Relaxed structures: amorphous Si76Sr24 oxide

A learned potential made each cell by melting and quenching, and DFT then relaxed it at 0 K.

A cell of the glass, with its volume free (O65Si28Sr9), relaxed in r2SCAN+rVV10:
102
Lattice="11.5793 0 0 0 11.5793 0 0 0 11.5793" pbc="T T T"
O 1.688 6.231 0.139
O 10.292 3.61 0.23
O 8.082 7.816 0.212
O 8.336 5.256 0.442
O 10.184 9.267 0.55
Si 0.24 9.453 0.57
Si 4.523 11.351 0.571
O 10.705 6.23 0.677
Si 9.47 2.339 0.797
Si 0.294 0.771 0.88
Si 7.843 6.619 1.228
Si 0.581 6.599 1.269
Sr 8.535 11.087 1.332
O 1.459 1.768 1.474
Si 5.042 7.435 1.542
O 0.429 10.801 1.526
O 5.861 11.01 1.476
O 10.448 1.305 1.588
O 6.307 6.382 1.643
O 0.647 8.188 1.608
O 3.405 0.132 1.669
Sr 3.024 4.52 1.65
O 8.338 2.799 1.964
O 3.722 6.795 2.108
Si 2.647 1.3 2.526
O 0.836 5.65 2.554
O 8.642 6.872 2.628
O 5.327 8.691 2.593
O 3.629 2.491 2.932
Si 6.063 10.123 2.904
O 7.605 10.048 3.173
Si 8.558 3.356 3.466
O 10.115 3.755 3.65
O 1.8 0.672 3.777
O 7.657 4.695 3.75
Sr 0.29 9.163 3.864
O 2.839 5.065 4.11
Si 8.325 6.18 4.055
O 5.21 10.787 4.136
Si 1.389 5.707 4.157
Sr 3.696 7.756 4.493
O 8.177 2.265 4.608
O 1.342 7.225 4.596
O 9.737 6.002 4.833
O 2.389 9.874 4.772
O 7.408 7.06 5.039
Sr 4.314 3.626 5.118
Si 10.472 4.567 5.054
O 0.468 4.739 5.115
Si 2.159 11.404 5.127
O 10.456 10.051 5.481
Si 4.934 11.326 5.638
O 3.516 0.543 5.701
O 5.048 6.018 5.654
O 10.231 1.092 5.82
O 5.966 0.942 6.018
Si 9.095 2.184 5.975
O 0.972 0.009 6.241
O 9.782 3.649 6.211
Si 6.382 6.596 6.274
Si 10.92 11.292 6.378
O 4.948 10.107 6.693
Sr 9.039 8.684 6.896
O 5.937 3.308 7.086
O 6.313 7.976 7.117
O 8.101 1.789 7.213
O 7.203 5.559 7.228
Si 6.461 1.783 7.3
O 10.306 6.816 7.511
Si 5.984 9.437 7.789
O 7.354 10.232 7.873
O 10.578 11.055 7.927
Si 6.478 4.48 8.206
O 5.958 1.197 8.727
O 5.105 5.166 8.771
O 3.398 0.31 8.966
Si 10.609 6.771 9.039
Sr 8.69 0.312 9.22
O 5.195 9.141 9.175
Sr 1.196 11.086 9.15
O 7.303 3.763 9.335
O 4.024 2.865 9.409
O 0.623 6.888 9.39
Si 4.464 1.292 9.517
O 2.654 5.218 9.58
O 9.796 8.065 9.732
Si 4.073 4.455 9.825
O 10.049 5.445 9.866
O 3.068 7.828 9.99
Si 2.006 6.606 10.135
Si 4.322 8.748 10.468
O 8.29 10.139 10.694
O 0.959 9.397 10.782
O 0.1 0.743 10.9
Si 9.084 8.805 10.976
O 4.917 1.016 11.13
O 3.95 10.121 11.273
O 8.505 1.588 11.361
O 4.538 4.499 11.355
Si 9.869 5.123 11.415
Sr 6.594 3.259 11.493
O 5.138 7.897 11.57

A cell of the glass, with its volume free (O65Si28Sr9), relaxed in r2SCAN+rVV10:
102
Lattice="11.2445 0 0 0 11.2445 0 0 0 11.2445" pbc="T T T"
O 2.991 2.682 0.164
Sr 5.456 2.121 0.334
O 9.534 0.764 0.366
O 0.39 10.39 0.412
Si 11.136 0.641 0.62
Si 4.899 6.252 0.627
O 6.944 11.044 0.89
Si 1.421 9.266 1.013
O 9.451 6.869 1.119
Sr 4.748 9.548 1.142
O 3.513 5.916 1.341
Sr 1.758 4.468 1.381
O 0.49 8.068 1.582
O 7.415 2.41 1.716
O 5.937 6.52 1.9
O 0.232 1.133 2.134
O 2.406 9.793 2.131
Si 10.463 7.379 2.263
O 4.648 0.989 2.38
O 7.977 4.905 2.365
O 9.85 3.102 2.658
Si 8.236 3.354 2.676
Si 6.888 5.898 3.003
O 10.958 6.031 3.02
Sr 7.063 0.476 3.242
Si 10.539 1.774 3.315
O 9.831 8.467 3.315
O 5.341 9.134 3.372
O 2.745 2.703 3.463
Si 3.985 1.633 3.667
O 7.711 7.046 3.734
O 9.506 0.793 4.003
O 5.98 5.055 4.121
O 7.698 3.071 4.247
O 1.515 4.703 4.214
Si 8.571 8.24 4.346
O 5.161 2.496 4.437
Si 0.59 6.043 4.409
Sr 1.256 9.798 4.368
O 0.331 2.287 4.491
Sr 3.892 7.168 4.529
O 1.43 7.373 4.495
O 7.685 9.588 4.479
Si 1.71 3.149 4.649
O 3.298 0.608 4.746
Si 6.259 3.606 4.844
Si 6.046 9.281 4.801
O 5.559 10.743 5.439
O 10.8 5.741 5.628
O 5.895 8.029 5.744
O 3.225 9.421 5.704
O 9.112 7.815 5.787
Si 3.958 10.817 5.846
O 2.194 2.985 6.17
O 6.323 3.696 6.448
O 11.226 10.41 6.422
Sr 9.806 1.242 6.477
Si 10.075 6.805 6.599
O 3.718 6.339 6.705
O 3.763 0.255 7.335
O 11.164 7.777 7.278
O 6.73 1.27 7.462
Si 1.462 3.315 7.616
O 9.152 5.947 7.623
Si 11.217 9.381 7.634
O 11.212 2.784 7.684
Si 6.929 2.872 7.726
O 1.634 4.924 7.825
O 8.47 3.101 7.96
Si 2.95 5.871 7.988
Sr 5.49 7.936 8.082
O 6.726 9.93 8.162
O 9.877 9.687 8.547
O 1.238 9.506 8.644
Si 6.669 0.15 8.656
O 6.619 5.695 8.684
O 2.269 2.628 8.848
O 4.031 5.068 8.944
Si 8.157 6.175 8.87
O 2.502 7.148 8.903
Si 3.844 11.105 8.892
O 5.995 3.242 9.064
O 8.021 7.774 9.113
O 3.77 9.48 9.053
Si 2.375 8.65 9.393
O 5.251 0.421 9.518
Si 5.498 4.75 9.455
Si 9.252 8.709 9.67
O 7.816 0.628 9.754
Sr 9.98 3.205 9.754
O 2.755 0.403 9.961
O 10.369 7.584 10.102
O 8.796 5.463 10.187
Si 2.195 1.905 10.286
O 0.599 1.678 10.788
O 5.034 7.497 10.885
O 8.745 9.599 10.901
Si 10.06 6.227 10.988
O 2.25 8.694 10.995
O 5.53 4.86 11.076
O 11.162 5.096 11.113
Si 8.203 11.11 11.163

A cell of the glass, with its volume free (O65Si28Sr9), relaxed in r2SCAN+rVV10:
102
Lattice="11.2104 0 0 0 11.2104 0 0 0 11.2104" pbc="T T T"
O 2.021 3.762 0.033
O 2.522 8.144 0.091
O 3.546 11.187 0.249
Sr 5.911 1.153 0.266
Si 9.283 4.698 0.327
O 6.894 8.667 0.883
O 8.039 5.362 0.951
O 3.157 5.785 1.168
Sr 9.059 9.865 1.21
O 10.248 3.855 1.327
Si 3.251 7.387 1.401
O 1.692 1.508 1.496
Si 2.485 4.312 1.499
O 0.388 9.015 1.501
Sr 5.88 5.131 1.592
O 4.799 7.759 1.593
Si 2.836 0.47 1.711
O 10.037 0.803 1.671
O 3.735 3.621 2.248
O 6.186 2.674 2.274
O 4.18 1.005 2.483
O 1.249 4.351 2.51
Si 6.126 8.554 2.462
O 2.424 10.334 2.517
O 2.318 7.747 2.663
Si 10.882 4.169 2.791
Si 1.452 9.1 2.813
O 6.995 10.084 2.828
Si 4.726 2.483 2.859
O 7.137 7.35 2.977
Si 9.911 1.319 3.154
O 10.351 5.482 3.523
O 8.311 1.098 3.592
O 10.361 2.837 3.594
O 5.102 8.809 3.781
O 6.652 4.976 3.94
Si 7.369 11.017 4.139
O 0.714 9.178 4.204
O 10.678 0.406 4.275
Si 7.249 6.394 4.32
O 4.745 2.73 4.472
Sr 7.25 2.948 4.925
O 1.028 6.353 4.889
O 2.692 4.35 4.993
Si 10.475 6.182 5.041
O 3.711 6.852 4.986
O 8.541 10.169 5.012
O 6.313 0.474 5.1
O 8.685 6.362 5.05
Si 4.886 7.996 5.176
Si 2.452 5.924 5.441
O 6.319 7.209 5.416
Si 9.861 11.016 5.53
Si 3.649 3.179 5.585
O 10.439 7.723 5.709
Si 0.475 8.779 5.789
O 2.935 1.908 6.211
O 10.567 5.042 6.22
O 10.842 10.093 6.396
O 9.395 1.06 6.489
O 4.688 8.929 6.453
O 1.714 8.487 6.678
O 4.563 3.949 6.753
Sr 4.621 0.1 6.91
Sr 8.211 8.13 6.906
O 2.633 5.786 7.11
Sr 0.888 2.084 7.475
O 8.763 4.309 7.829
Si 10.277 4.96 7.806
Si 3.682 4.776 7.85
Si 9.056 0.838 8.116
O 7.104 6.519 8.096
O 8.231 10.613 8.163
Sr 3.324 8.133 8.262
O 10.095 6.531 8.423
O 7.935 1.981 8.505
O 0.07 4.009 8.557
O 2.87 3.718 8.745
O 4.594 5.748 8.765
O 3.134 10.472 8.79
O 10.409 0.98 8.914
Si 8.075 3.502 9.036
O 5.801 0.235 9.064
Si 6.213 5.755 9.104
O 6.643 4.191 9.372
Si 7.074 10.561 9.386
O 6.628 8.962 9.453
O 2.196 1.547 9.799
Si 10.096 7.045 9.965
Si 2.619 11.169 10.095
Si 3.015 2.97 10.192
O 0.076 8.128 10.209
O 8.964 3.518 10.408
O 8.732 7.833 10.428
O 6.212 6.587 10.545
O 1.233 10.418 10.637
Si 7.088 7.957 10.651
O 7.829 10.991 10.742
O 4.46 2.852 10.766
O 10.34 5.78 10.91
Sr 11.126 1.951 11.065
Si 1.067 8.912 11.206

A cell of the glass, with its volume free (O65Si28Sr9), relaxed in r2SCAN+rVV10:
102
Lattice="11.4477 0 0 0 11.4477 0 0 0 11.4477" pbc="T T T"
O 5.66 7.838 0.035
O 3.554 3.002 0.286
O 8.136 2.98 0.271
Sr 1.719 1.235 0.681
O 7.872 9.03 0.723
O 2.329 10.242 0.826
O 5.964 4.303 0.945
O 0.946 7.512 0.884
Si 0.9 5.955 1.223
O 10.377 2.15 1.253
Si 5.262 7.895 1.628
O 4.261 6.647 1.769
O 11.027 5.522 2.047
Sr 0.068 9.637 2.046
O 4.553 9.249 2.052
O 2.159 5.41 2.159
O 9.34 7.48 2.206
Si 8.025 8.387 2.203
Si 3.15 10.094 2.195
O 5.473 2.149 2.434
O 3.717 0.191 2.5
Si 5.719 3.73 2.454
O 6.615 7.621 2.514
O 8.571 0.672 2.592
Si 9.931 1.584 2.728
Si 3.476 5.841 2.994
Si 10.25 6.458 3.119
O 4.489 4.517 3.16
O 8.298 9.598 3.206
O 11.156 0.773 3.326
Si 4.961 0.864 3.265
O 7.046 4.067 3.318
O 2.157 9.558 3.324
O 6.213 11.29 3.426
Si 7.808 11.088 3.579
O 9.461 2.825 3.713
O 9.231 5.445 3.862
Si 8.464 4.042 4.159
O 11.091 7.31 4.173
O 3.45 6.569 4.384
O 4.471 1.358 4.741
O 8.255 11.172 5.121
Sr 5.663 5.49 5.349
Sr 1.545 8.457 5.342
O 8.074 4.136 5.683
Sr 11.197 1.695 5.766
O 7.525 6.922 5.863
O 4.468 10.507 5.989
Si 4.818 0.666 6.156
O 0.867 11.015 6.199
O 0.032 4.232 6.265
Sr 9.821 6.085 6.343
Si 7.944 0.433 6.538
O 6.379 0.958 6.506
O 8.972 1.604 6.775
O 5.277 3.587 6.85
O 6.054 8.777 7.002
O 2.513 3.747 7.083
O 1.662 6.291 7.066
O 3.476 8.239 7.076
Si 7.198 7.666 7.205
Si 4.616 9.412 7.188
Si 1.175 4.685 7.259
O 3.886 1.123 7.414
O 4.117 5.712 7.621
Si 4.007 4.051 7.665
Si 0.709 10.579 7.72
Sr 7.553 3.228 7.762
O 8.561 8.382 7.816
O 7.92 10.89 7.803
Si 2.984 6.871 7.891
O 0.578 9.005 7.958
O 8.875 5.31 8.444
O 6.634 6.672 8.391
O 11.039 0.092 8.486
O 4.471 10.258 8.573
Si 3.511 0.137 8.666
O 2.027 11.019 8.68
O 0.684 4.69 8.811
Si 8.293 9.689 8.769
O 3.998 3.616 9.252
Si 7.742 5.92 9.347
O 2.837 7.104 9.45
O 7.002 9.297 9.695
O 9.452 10.047 9.807
O 3.755 0.962 10.029
O 6.889 4.662 10.002
Si 10.436 11.356 9.997
Si 0.448 3.946 10.232
O 9.546 1.256 10.32
O 1.051 2.499 10.313
Sr 1.463 8.914 10.327
Si 4.236 2.463 10.421
O 5.884 2.371 10.519
O 10.293 3.844 10.608
O 8.028 6.972 10.563
Si 7.138 8.285 10.93
Sr 3.643 5.462 11.056
Si 6.759 3.563 11.179
O 11.42 10.956 11.194
Si 9.643 2.54 11.302
O 1.092 5.032 11.325
